Relaxed structures from a DFT study of C at the coincidence interface of Cu(111) with Al-terminated wurtzite AlN(0001)

They can include metastable forms and reference structures, such as a clean host or a free molecule. Learned potentials proposed many of the starting structures, and made any amorphous part.

A slab (Al36CCu91N36), relaxed in r2SCAN with the first 31 atoms held:
164
Lattice="8.849 2.1896 0 -6.3207 6.5687 0 0 0 35.53" pbc="T T F"
Al -0.415 1.694 14.159
Al 2.531 2.423 14.184
Al 5.483 3.157 14.184
Al -2.521 3.886 14.184
Al 0.422 4.619 14.184
Al 3.371 5.346 14.184
Al -4.636 6.073 14.159
Al -1.685 6.801 14.184
Al 1.267 7.539 14.159
N 2.531 8.751 14.692
N -2.099 2.185 14.769
N 0.847 2.913 14.765
N 3.795 3.642 14.85
N 1.684 5.836 14.769
N 4.637 6.56 14.765
N -3.369 7.286 14.769
N -0.42 8.023 14.765
N -1.261 5.102 14.871
Cu 2.531 8.751 16.649
Cu 6.308 2.038 16.653
Cu -1.423 2.163 16.673
Cu 3.805 2.225 16.668
Cu 1.149 2.268 16.653
Cu -0.071 4.347 16.747
Cu 2.562 4.343 16.668
Cu -2.511 4.448 16.747
Cu 5.018 4.36 16.668
Cu 1.365 6.431 16.673
Cu -1.203 6.511 16.747
Cu 3.928 6.621 16.653
Cu -3.726 6.712 16.673
C 5.483 3.148 5.615
Al -1.269 5.143 6.495
Al 1.674 5.873 6.497
Al -3.373 7.219 6.546
Al 5.887 1.513 6.624
Al 3.869 3.631 6.605
Al 6.685 4.328 6.607
Al 2.567 8.69 6.555
Al -4.226 4.428 6.713
Al 0.843 2.92 6.93
N -0.44 1.668 7.146
N 2.562 2.41 7.142
N -2.519 3.883 7.163
N 0.416 4.646 7.21
N 3.368 5.339 7.163
N -1.674 6.827 7.213
N 1.247 7.549 7.218
N -4.636 6.096 7.341
N 5.477 3.167 7.465
Al -0.448 1.666 9.142
Al 2.571 2.411 9.134
Al -2.518 3.882 9.122
Al 0.415 4.652 9.143
Al 3.367 5.338 9.122
Al -1.676 6.814 9.13
Al 1.256 7.538 9.138
Al -4.634 6.082 9.217
Al 5.481 3.154 9.282
N 0.85 2.905 9.653
N -1.271 5.106 9.736
N 1.694 5.836 9.739
N 4.642 6.541 9.734
N -2.092 2.202 9.777
N 3.772 3.651 9.774
N -3.352 7.299 9.762
N -0.418 8.002 9.794
N 2.515 8.75 9.759
Al 0.85 2.911 11.638
Al -2.097 2.196 11.685
Al 3.783 3.648 11.677
Al -1.265 5.103 11.653
Al 1.689 5.832 11.66
Al 4.64 6.55 11.664
Al -3.358 7.293 11.675
Al -0.419 8.01 11.69
Al 2.524 8.75 11.674
N -0.41 1.705 12.236
N 0.42 4.61 12.243
N -4.628 6.07 12.228
N 2.528 2.427 12.261
N 5.475 3.162 12.258
N -2.522 3.896 12.271
N 3.37 5.343 12.269
N -1.681 6.793 12.278
N 1.267 7.527 12.252
Cu -0.022 1.449 18.686
Cu 5.039 1.442 18.731
Cu 2.498 1.488 18.714
Cu 3.794 3.64 18.737
Cu 6.306 3.592 18.712
Cu 1.268 3.661 18.731
Cu -5.043 5.849 18.686
Cu 2.579 5.838 18.713
Cu 5.075 5.816 18.73
Cu 1.277 7.998 18.685
Cu -1.274 3.616 18.765
Cu 0.027 5.83 18.766
Cu -2.541 5.851 18.766
Cu 1.258 0.713 20.782
Cu -2.532 2.89 20.805
Cu 0.003 2.899 20.799
Cu 2.525 2.906 20.803
Cu 5.053 2.9 20.802
Cu 7.585 2.897 20.781
Cu -3.798 5.089 20.799
Cu -1.265 5.091 20.81
Cu 1.274 5.096 20.806
Cu 3.795 5.092 20.802
Cu -2.538 7.29 20.806
Cu -0.001 7.287 20.798
Cu 2.53 7.285 20.781
Cu 2.522 8.736 22.849
Cu -1.269 2.165 22.857
Cu 1.259 2.165 22.858
Cu 3.785 2.168 22.867
Cu 6.315 2.169 22.858
Cu -2.536 4.355 22.863
Cu -0.004 4.356 22.863
Cu 2.524 4.356 22.867
Cu 5.049 4.355 22.867
Cu -3.802 6.546 22.857
Cu -1.271 6.548 22.863
Cu 1.259 6.548 22.858
Cu 3.784 6.547 22.858
Cu -0.011 1.437 24.921
Cu 2.517 1.437 24.926
Cu 5.047 1.439 24.926
Cu -1.275 3.627 24.924
Cu 1.254 3.626 24.926
Cu 3.782 3.628 24.932
Cu 6.311 3.628 24.926
Cu -5.069 5.818 24.921
Cu -2.54 5.817 24.924
Cu -0.01 5.818 24.924
Cu 2.517 5.818 24.926
Cu 5.045 5.818 24.927
Cu 1.254 8.008 24.921
Cu 1.249 0.701 26.982
Cu -2.543 2.891 26.982
Cu -0.014 2.891 26.981
Cu 2.514 2.89 26.985
Cu 5.043 2.891 26.984
Cu 7.572 2.891 26.981
Cu -3.808 5.081 26.982
Cu -1.279 5.081 26.98
Cu 1.249 5.08 26.982
Cu 3.777 5.081 26.984
Cu -2.543 7.271 26.982
Cu -0.014 7.271 26.981
Cu 2.513 7.27 26.981
Cu -1.278 2.16 29.023
Cu 1.25 2.159 29.025
Cu 3.779 2.159 29.025
Cu 6.308 2.16 29.024
Cu -2.543 4.35 29.023
Cu -0.015 4.349 29.023
Cu 2.513 4.349 29.025
Cu 5.043 4.35 29.024
Cu -3.807 6.539 29.024
Cu -1.278 6.539 29.023
Cu 1.25 6.539 29.023
Cu 3.778 6.539 29.025
Cu 2.514 8.728 29.024

A slab (Al36CCu91N36), relaxed in r2SCAN with the first 31 atoms held:
164
Lattice="8.849 2.1896 0 -6.3207 6.5687 0 0 0 35.53" pbc="T T F"
Al -0.415 1.694 14.159
Al 2.531 2.423 14.184
Al 5.483 3.157 14.184
Al -2.521 3.886 14.184
Al 0.422 4.619 14.184
Al 3.371 5.346 14.184
Al -4.636 6.073 14.159
Al -1.685 6.801 14.184
Al 1.267 7.539 14.159
N 2.531 8.751 14.692
N -2.099 2.185 14.769
N 0.847 2.913 14.765
N 3.795 3.642 14.85
N 1.684 5.836 14.769
N 4.637 6.56 14.765
N -3.369 7.286 14.769
N -0.42 8.023 14.765
N -1.261 5.102 14.871
Cu 2.531 8.751 16.649
Cu 6.308 2.038 16.653
Cu -1.423 2.163 16.673
Cu 3.805 2.225 16.668
Cu 1.149 2.268 16.653
Cu -0.071 4.347 16.747
Cu 2.562 4.343 16.668
Cu -2.511 4.448 16.747
Cu 5.018 4.36 16.668
Cu 1.365 6.431 16.673
Cu -1.203 6.511 16.747
Cu 3.928 6.621 16.653
Cu -3.726 6.712 16.673
Al 0.844 2.91 6.504
Al 3.795 3.642 6.502
Al -1.262 5.102 6.501
Al 4.638 6.563 6.504
Al -0.418 8.021 6.504
Al 2.531 8.751 6.513
Al 6.746 4.372 6.877
Al 1.688 5.833 6.878
Al -3.369 7.29 6.876
N -0.398 1.691 7.237
N 2.526 2.446 7.229
N 5.466 3.141 7.23
N -2.531 3.906 7.23
N 0.408 4.6 7.229
N 3.394 5.339 7.229
N -4.647 6.059 7.237
N -1.662 6.799 7.23
N 1.261 7.555 7.236
Al -0.396 1.69 9.166
Al 2.526 2.448 9.156
Al 5.464 3.139 9.157
Al -2.532 3.908 9.157
Al 0.407 4.598 9.156
Al 3.396 5.338 9.157
Al -4.649 6.058 9.166
Al -1.66 6.799 9.156
Al 1.26 7.557 9.166
N 6.742 4.373 9.716
N 1.688 5.829 9.715
N -3.366 7.293 9.715
N 0.849 2.914 9.766
N 3.795 3.642 9.761
N -1.261 5.102 9.762
N 4.638 6.558 9.766
N -0.422 8.023 9.766
N 2.531 8.751 9.763
Al 0.849 2.914 11.678
Al 3.795 3.642 11.669
Al 6.743 4.375 11.658
Al -1.261 5.102 11.669
Al 1.686 5.829 11.658
Al 4.638 6.558 11.679
Al -3.365 7.291 11.658
Al -0.422 8.023 11.678
Al 2.531 8.751 11.676
N -0.423 1.702 12.238
N -4.625 6.076 12.238
N 1.264 7.528 12.237
N 2.539 2.424 12.262
N 5.478 3.163 12.262
N -2.521 3.887 12.264
N 0.421 4.618 12.264
N 3.368 5.339 12.262
N -1.684 6.8 12.264
Cu 5.039 1.442 18.732
Cu -0.023 1.452 18.685
Cu 2.496 1.489 18.711
Cu 3.794 3.64 18.737
Cu 6.306 3.593 18.713
Cu 1.267 3.662 18.731
Cu -5.043 5.848 18.685
Cu 2.577 5.837 18.715
Cu 5.075 5.815 18.729
Cu 1.278 7.997 18.688
Cu -1.274 3.616 18.764
Cu 0.026 5.829 18.769
Cu -2.542 5.85 18.764
Cu 1.256 0.713 20.778
Cu -2.532 2.893 20.807
Cu 0 2.901 20.8
Cu 2.525 2.907 20.798
Cu 5.055 2.901 20.802
Cu 7.585 2.9 20.782
Cu -3.8 5.088 20.798
Cu -1.27 5.091 20.809
Cu 1.272 5.096 20.809
Cu 3.795 5.092 20.802
Cu -2.539 7.29 20.801
Cu -0.001 7.287 20.8
Cu 2.529 7.284 20.785
Cu 1.26 2.17 22.848
Cu -3.803 6.548 22.849
Cu 2.52 8.738 22.849
Cu -1.273 2.169 22.864
Cu 3.791 2.173 22.858
Cu 6.318 2.171 22.861
Cu -2.541 4.358 22.868
Cu -0.012 4.362 22.866
Cu 2.527 4.357 22.866
Cu 5.05 4.357 22.87
Cu -1.273 6.55 22.861
Cu 1.259 6.546 22.865
Cu 3.782 6.545 22.862
Cu -0.006 1.444 24.91
Cu 2.523 1.439 24.899
Cu 5.053 1.432 24.925
Cu -1.297 3.637 24.94
Cu 1.245 3.632 24.907
Cu 3.793 3.617 24.94
Cu 6.311 3.62 24.945
Cu -5.067 5.817 24.918
Cu -2.545 5.817 24.926
Cu -0.019 5.818 24.934
Cu 2.524 5.808 24.936
Cu 5.039 5.806 24.938
Cu 1.26 8.005 24.924
Cu 2.475 2.896 26.945
Cu 1.285 0.716 26.963
Cu 5.052 2.834 27.025
Cu -2.58 2.862 27.016
Cu -0.056 2.932 26.952
Cu 7.625 2.902 26.976
Cu 3.787 5.028 27.015
Cu -3.809 5.055 26.973
Cu -1.3 5.133 27.025
Cu 1.24 5.085 26.969
Cu -2.546 7.273 26.968
Cu 0.019 7.276 26.986
Cu 2.541 7.258 26.979
Cu -1.314 2.221 29.023
Cu 1.047 2.187 28.984
Cu -2.538 4.328 29.031
Cu 2.437 4.341 29.016
Cu -0.067 4.437 29.025
Cu -3.746 6.434 29.004
Cu 3.849 6.418 29.032
Cu -6.113 6.467 29.007
Cu 1.342 6.499 29.02
Cu 3.349 2.116 29.076
Cu 6.758 2.151 29.114
Cu -1.236 6.808 29.131
Cu 5.015 4.108 29.182
C 5.047 2.177 29.629

A slab (Al36CCu91N36), relaxed in r2SCAN with the first 31 atoms held:
164
Lattice="8.849 2.1896 0 -6.3207 6.5687 0 0 0 35.53" pbc="T T F"
Al -0.415 1.694 14.159
Al 2.531 2.423 14.184
Al 5.483 3.157 14.184
Al -2.521 3.886 14.184
Al 0.422 4.619 14.184
Al 3.371 5.346 14.184
Al -4.636 6.073 14.159
Al -1.685 6.801 14.184
Al 1.267 7.539 14.159
N 2.531 8.751 14.692
N -2.099 2.185 14.769
N 0.847 2.913 14.765
N 3.795 3.642 14.85
N 1.684 5.836 14.769
N 4.637 6.56 14.765
N -3.369 7.286 14.769
N -0.42 8.023 14.765
N -1.261 5.102 14.871
Cu 2.531 8.751 16.649
Cu 6.308 2.038 16.653
Cu -1.423 2.163 16.673
Cu 3.805 2.225 16.668
Cu 1.149 2.268 16.653
Cu -0.071 4.347 16.747
Cu 2.562 4.343 16.668
Cu -2.511 4.448 16.747
Cu 5.018 4.36 16.668
Cu 1.365 6.431 16.673
Cu -1.203 6.511 16.747
Cu 3.928 6.621 16.653
Cu -3.726 6.712 16.673
C 1.254 1.228 5.214
Al 0.161 0.115 6.464
Al 2.777 0.776 6.462
Al 0.911 2.752 6.466
Al -1.314 5.073 6.474
Al 3.771 3.646 6.57
Al -4.175 4.393 6.604
Al 1.715 5.81 6.884
Al -0.436 8.023 6.914
Al -2.074 2.217 6.961
N 0.416 4.561 7.082
N -1.748 6.805 7.096
N 1.316 7.579 7.071
N 5.476 3.182 7.225
N -0.422 1.696 7.338
N 2.58 2.466 7.321
N -2.521 3.911 7.317
N 3.417 5.35 7.252
N -4.617 6.029 7.32
Al 0.403 4.571 9.081
Al -1.737 6.783 9.085
Al 1.311 7.567 9.128
Al -0.391 1.693 9.207
Al 2.538 2.43 9.164
Al 5.455 3.176 9.196
Al -2.535 3.911 9.214
Al 3.408 5.341 9.173
Al -4.624 6.07 9.171
N 1.675 5.827 9.648
N -0.422 8.005 9.638
N -1.246 5.118 9.729
N 0.855 2.926 9.778
N 3.795 3.649 9.79
N 6.741 4.374 9.757
N -6.31 6.557 9.78
N 4.635 6.56 9.804
N -3.363 7.294 9.774
Al 1.68 5.826 11.635
Al -0.424 8.013 11.639
Al -2.103 2.186 11.681
Al 0.853 2.92 11.68
Al 3.792 3.643 11.683
Al -1.253 5.11 11.652
Al 4.636 6.562 11.696
Al -3.363 7.291 11.675
Al 2.536 8.749 11.683
N -0.417 1.702 12.242
N 5.481 3.148 12.25
N 1.256 7.525 12.215
N 2.538 2.427 12.275
N -2.514 3.895 12.264
N 0.422 4.624 12.26
N 3.359 5.342 12.262
N -4.626 6.077 12.255
N -1.674 6.803 12.258
Cu 5.04 1.444 18.731
Cu -0.02 1.451 18.685
Cu 2.499 1.49 18.713
Cu 3.795 3.642 18.737
Cu 6.307 3.594 18.712
Cu 1.27 3.663 18.731
Cu 2.58 5.84 18.713
Cu 5.077 5.818 18.73
Cu -5.042 5.851 18.685
Cu 1.278 8 18.686
Cu -1.273 3.618 18.765
Cu 0.028 5.833 18.766
Cu -2.54 5.853 18.766
Cu 1.261 0.717 20.782
Cu -2.53 2.894 20.805
Cu 0.006 2.902 20.799
Cu 2.528 2.91 20.802
Cu 5.055 2.904 20.802
Cu 7.587 2.901 20.781
Cu -3.796 5.093 20.799
Cu -1.263 5.095 20.81
Cu 1.277 5.1 20.806
Cu 3.797 5.096 20.802
Cu -2.536 7.293 20.806
Cu 0.001 7.291 20.798
Cu 2.533 7.289 20.781
Cu 2.525 8.742 22.849
Cu -1.266 2.17 22.857
Cu 1.263 2.17 22.858
Cu 3.789 2.174 22.867
Cu 6.318 2.174 22.858
Cu -2.533 4.36 22.863
Cu 0 4.361 22.863
Cu 2.527 4.361 22.867
Cu 5.052 4.361 22.867
Cu -3.798 6.551 22.857
Cu -1.268 6.553 22.863
Cu 1.262 6.554 22.857
Cu 3.787 6.552 22.858
Cu -0.007 1.444 24.921
Cu 2.522 1.444 24.926
Cu 5.051 1.445 24.926
Cu -1.27 3.634 24.924
Cu 1.258 3.633 24.926
Cu 3.786 3.634 24.932
Cu 6.315 3.635 24.926
Cu -5.065 5.824 24.921
Cu -2.536 5.824 24.924
Cu -0.006 5.824 24.923
Cu 2.521 5.824 24.926
Cu 5.049 5.825 24.927
Cu 1.258 8.014 24.921
Cu 1.254 0.709 26.982
Cu -2.538 2.899 26.982
Cu -0.01 2.898 26.981
Cu 2.518 2.898 26.984
Cu 5.048 2.898 26.984
Cu 7.576 2.898 26.982
Cu -3.804 5.088 26.982
Cu -1.274 5.088 26.98
Cu 1.254 5.088 26.982
Cu 3.782 5.088 26.984
Cu -2.538 7.278 26.982
Cu -0.009 7.278 26.981
Cu 2.518 7.277 26.981
Cu -1.273 2.167 29.023
Cu 1.255 2.166 29.025
Cu 3.784 2.167 29.025
Cu 6.313 2.167 29.024
Cu -2.538 4.357 29.023
Cu -0.01 4.356 29.023
Cu 2.518 4.357 29.025
Cu 5.048 4.357 29.025
Cu -3.802 6.546 29.024
Cu -1.273 6.546 29.023
Cu 1.255 6.546 29.023
Cu 3.783 6.547 29.025
Cu 2.519 8.736 29.024

A slab (Al36CCu90N36), relaxed in r2SCAN with the first 31 atoms held:
163
Lattice="8.849 2.1896 0 -6.3207 6.5687 0 0 0 35.53" pbc="T T F"
Al -0.415 1.694 14.159
Al 2.531 2.423 14.184
Al 5.483 3.157 14.184
Al -2.521 3.886 14.184
Al 0.422 4.619 14.184
Al 3.371 5.346 14.184
Al -4.636 6.073 14.159
Al -1.685 6.801 14.184
Al 1.267 7.539 14.159
N 2.531 8.751 14.692
N -2.099 2.185 14.769
N 0.847 2.913 14.765
N 3.795 3.642 14.85
N 1.684 5.836 14.769
N 4.637 6.56 14.765
N -3.369 7.286 14.769
N -0.42 8.023 14.765
N -1.261 5.102 14.871
Cu 2.531 8.751 16.649
Cu 6.308 2.038 16.653
Cu -1.423 2.163 16.673
Cu 3.805 2.225 16.668
Cu 1.149 2.268 16.653
Cu -0.071 4.347 16.747
Cu 2.562 4.343 16.668
Cu -2.511 4.448 16.747
Cu 5.018 4.36 16.668
Cu 1.365 6.431 16.673
Cu -1.203 6.511 16.747
Cu 3.928 6.621 16.653
Cu -3.726 6.712 16.673
Al 0.844 2.91 6.504
Al 3.795 3.642 6.502
Al -1.262 5.101 6.501
Al 4.638 6.563 6.504
Al -0.417 8.021 6.504
Al 2.531 8.751 6.513
Al 6.746 4.372 6.877
Al 1.688 5.833 6.879
Al -3.369 7.29 6.875
N -0.398 1.691 7.237
N 2.526 2.446 7.229
N 5.466 3.141 7.23
N -2.531 3.906 7.23
N 0.409 4.6 7.229
N 3.394 5.339 7.229
N -4.647 6.059 7.237
N -1.662 6.799 7.229
N 1.26 7.555 7.236
Al -0.396 1.69 9.166
Al 2.526 2.448 9.156
Al 5.464 3.139 9.157
Al -2.532 3.908 9.157
Al 0.407 4.598 9.156
Al 3.396 5.338 9.157
Al -4.649 6.058 9.166
Al -1.66 6.799 9.156
Al 1.26 7.557 9.166
N 6.742 4.373 9.716
N 1.688 5.828 9.715
N -3.366 7.293 9.716
N 0.849 2.914 9.766
N 3.795 3.642 9.761
N -1.262 5.102 9.762
N 4.638 6.558 9.766
N -0.422 8.022 9.766
N 2.531 8.751 9.763
Al 0.849 2.914 11.678
Al 3.795 3.642 11.669
Al 6.743 4.375 11.658
Al -1.261 5.102 11.67
Al 1.686 5.829 11.658
Al 4.638 6.558 11.679
Al -3.365 7.291 11.658
Al -0.422 8.023 11.678
Al 2.531 8.751 11.676
N -0.423 1.702 12.238
N -4.625 6.076 12.238
N 1.264 7.528 12.238
N 2.539 2.424 12.262
N 5.478 3.163 12.262
N -2.521 3.887 12.264
N 0.421 4.618 12.264
N 3.369 5.339 12.262
N -1.684 6.8 12.264
Cu 5.04 1.444 18.731
Cu -0.021 1.452 18.684
Cu 2.502 1.489 18.714
Cu 3.795 3.64 18.735
Cu 6.306 3.595 18.713
Cu 1.27 3.661 18.731
Cu -5.042 5.849 18.686
Cu 2.58 5.838 18.712
Cu 5.076 5.816 18.73
Cu 1.278 7.998 18.685
Cu -1.273 3.619 18.769
Cu 0.028 5.832 18.767
Cu -2.539 5.851 18.768
Cu 1.264 0.715 20.776
Cu -2.532 2.896 20.811
Cu 0.007 2.902 20.799
Cu 2.531 2.909 20.804
Cu 5.056 2.906 20.802
Cu 7.587 2.901 20.777
Cu -3.793 5.089 20.799
Cu -1.261 5.095 20.818
Cu 1.277 5.095 20.807
Cu 3.797 5.091 20.8
Cu -2.531 7.292 20.807
Cu 0.001 7.289 20.799
Cu 2.532 7.284 20.78
Cu -3.791 6.548 22.847
Cu 2.527 8.739 22.834
Cu -1.269 2.175 22.853
Cu 1.267 2.169 22.851
Cu 3.798 2.174 22.867
Cu 6.321 2.177 22.856
Cu -2.53 4.36 22.88
Cu 0.001 4.357 22.872
Cu 2.527 4.357 22.873
Cu 5.048 4.362 22.875
Cu 1.262 6.548 22.856
Cu 3.791 6.543 22.854
Cu -1.265 6.552 22.875
Cu -0.016 1.447 24.885
Cu 2.535 1.44 24.91
Cu 5.061 1.447 24.932
Cu 1.261 3.62 24.942
Cu 3.779 3.625 24.946
Cu 6.309 3.641 24.926
Cu -5.057 5.812 24.892
Cu -2.531 5.822 24.939
Cu 0 5.817 24.933
Cu 2.525 5.817 24.927
Cu 5.057 5.823 24.95
Cu 1.262 8.006 24.909
Cu -1.254 3.626 24.954
Cu 1.221 0.702 26.879
Cu -2.517 2.917 27.01
Cu 2.519 2.88 27.044
Cu 5.047 2.913 26.988
Cu 7.544 2.889 26.951
Cu -3.809 5.12 27.005
Cu -1.263 5.083 26.992
Cu 1.264 5.078 26.986
Cu 3.794 5.086 26.993
Cu -2.533 7.288 26.985
Cu -0.01 7.277 26.985
Cu 2.515 7.261 26.97
Cu 0.05 2.87 27.058
C 0.634 1.568 28.564
Cu 3.843 2.244 29.031
Cu 6.29 2.168 29.041
Cu -2.563 4.413 29.03
Cu -0.028 4.394 29.023
Cu 2.554 4.416 29.017
Cu 5.093 4.401 29.042
Cu 1.206 6.519 29.03
Cu -1.349 6.572 29.027
Cu 3.784 6.578 29.033
Cu -3.994 6.847 28.982
Cu -1.209 2.16 29.056
Cu 2.415 8.633 29.055

A slab (Al36Cu90N36), relaxed in r2SCAN with the first 31 atoms held:
162
Lattice="8.849 2.1896 0 -6.3207 6.5687 0 0 0 35.53" pbc="T T F"
Al -0.415 1.694 14.159
Al 2.531 2.423 14.184
Al 5.483 3.157 14.184
Al -2.521 3.886 14.184
Al 0.422 4.619 14.184
Al 3.371 5.346 14.184
Al -4.636 6.073 14.159
Al -1.685 6.801 14.184
Al 1.267 7.539 14.159
N 2.531 8.751 14.692
N -2.099 2.185 14.769
N 0.847 2.913 14.765
N 3.795 3.642 14.85
N 1.684 5.836 14.769
N 4.637 6.56 14.765
N -3.369 7.286 14.769
N -0.419 8.023 14.765
N -1.261 5.102 14.871
Cu 2.531 8.751 16.649
Cu 6.308 2.038 16.653
Cu -1.423 2.163 16.673
Cu 3.805 2.225 16.668
Cu 1.149 2.268 16.653
Cu -0.071 4.347 16.747
Cu 2.562 4.343 16.668
Cu -2.511 4.448 16.747
Cu 5.018 4.36 16.668
Cu 1.365 6.431 16.673
Cu -1.203 6.511 16.747
Cu 3.928 6.621 16.653
Cu -3.726 6.712 16.673
Al 0.844 2.912 6.503
Al 3.795 3.642 6.501
Al -1.261 5.102 6.5
Al 4.638 6.563 6.503
Al -0.417 8.021 6.503
Al 2.531 8.751 6.512
Al 6.746 4.372 6.876
Al 1.688 5.833 6.876
Al -3.369 7.291 6.876
N -0.398 1.691 7.236
N 2.526 2.446 7.229
N 5.466 3.141 7.229
N -2.531 3.906 7.229
N 0.409 4.601 7.229
N 3.394 5.34 7.229
N -4.647 6.06 7.236
N -1.662 6.799 7.229
N 1.261 7.555 7.236
Al -0.396 1.691 9.165
Al 2.526 2.449 9.156
Al 5.464 3.14 9.156
Al -2.532 3.908 9.156
Al 0.408 4.598 9.156
Al 3.396 5.339 9.156
Al -4.649 6.058 9.165
Al -1.66 6.8 9.156
Al 1.26 7.557 9.165
N 6.742 4.374 9.715
N 1.688 5.829 9.715
N -3.366 7.293 9.715
N 0.849 2.915 9.765
N 3.795 3.642 9.761
N -1.261 5.102 9.761
N 4.638 6.558 9.765
N -0.422 8.023 9.765
N 2.531 8.751 9.762
Al 0.849 2.914 11.678
Al 3.795 3.642 11.668
Al 6.743 4.375 11.658
Al -1.261 5.102 11.669
Al 1.686 5.829 11.658
Al 4.638 6.558 11.678
Al -3.365 7.291 11.658
Al -0.422 8.023 11.678
Al 2.531 8.751 11.676
N -0.423 1.702 12.237
N -4.625 6.076 12.237
N 1.264 7.528 12.237
N 2.539 2.424 12.261
N 5.478 3.163 12.261
N -2.521 3.887 12.263
N 0.421 4.618 12.263
N 3.369 5.339 12.261
N -1.684 6.801 12.263
Cu 5.04 1.444 18.731
Cu -0.02 1.452 18.686
Cu 2.5 1.491 18.713
Cu 3.795 3.643 18.738
Cu 6.307 3.595 18.713
Cu 1.269 3.663 18.73
Cu 2.579 5.841 18.712
Cu 5.076 5.819 18.731
Cu -5.041 5.853 18.686
Cu 1.279 8.001 18.684
Cu -1.273 3.618 18.767
Cu 0.029 5.834 18.765
Cu -2.539 5.853 18.767
Cu 1.262 0.719 20.783
Cu -2.531 2.894 20.806
Cu 0.005 2.902 20.8
Cu 2.525 2.911 20.804
Cu 5.053 2.905 20.801
Cu 7.587 2.902 20.78
Cu -3.796 5.094 20.8
Cu -1.262 5.096 20.809
Cu 1.276 5.1 20.805
Cu 3.795 5.097 20.803
Cu -2.537 7.295 20.806
Cu 0 7.292 20.798
Cu 2.533 7.291 20.78
Cu 2.526 8.747 22.848
Cu -1.265 2.171 22.858
Cu 1.262 2.174 22.866
Cu 3.785 2.176 22.867
Cu 6.317 2.178 22.855
Cu -2.531 4.362 22.864
Cu 0 4.362 22.863
Cu 2.524 4.365 22.868
Cu 5.049 4.363 22.867
Cu -3.797 6.556 22.859
Cu -1.268 6.554 22.861
Cu 1.262 6.558 22.854
Cu 3.787 6.557 22.858
Cu -0.005 1.447 24.931
Cu 2.519 1.446 24.936
Cu 5.048 1.446 24.918
Cu -1.265 3.63 24.922
Cu 1.257 3.632 24.937
Cu 3.778 3.633 24.93
Cu 6.313 3.635 24.923
Cu -5.065 5.833 24.92
Cu -2.534 5.825 24.922
Cu -0.004 5.825 24.916
Cu 2.519 5.828 24.924
Cu 5.048 5.826 24.924
Cu 1.257 8.02 24.914
Cu 1.254 0.734 27.017
Cu -2.537 2.905 26.972
Cu 0.01 2.889 27.018
Cu 2.497 2.889 27.02
Cu 5.044 2.902 26.97
Cu 7.582 2.906 26.98
Cu -3.808 5.092 26.971
Cu -1.274 5.087 26.966
Cu 1.254 5.083 26.98
Cu 3.783 5.087 26.974
Cu -2.546 7.283 26.98
Cu -0.009 7.281 26.966
Cu 2.52 7.283 26.968
Cu -1.299 2.171 28.992
Cu 3.808 2.17 28.992
Cu 6.318 2.172 29.019
Cu -2.535 4.354 29.019
Cu -0.022 4.385 28.99
Cu 2.529 4.384 28.994
Cu 5.037 4.361 29.021
Cu -3.789 6.53 28.992
Cu 1.25 6.546 29.018
Cu -1.277 6.557 29.017
Cu 3.786 6.559 29.021
Cu 2.504 8.72 28.991
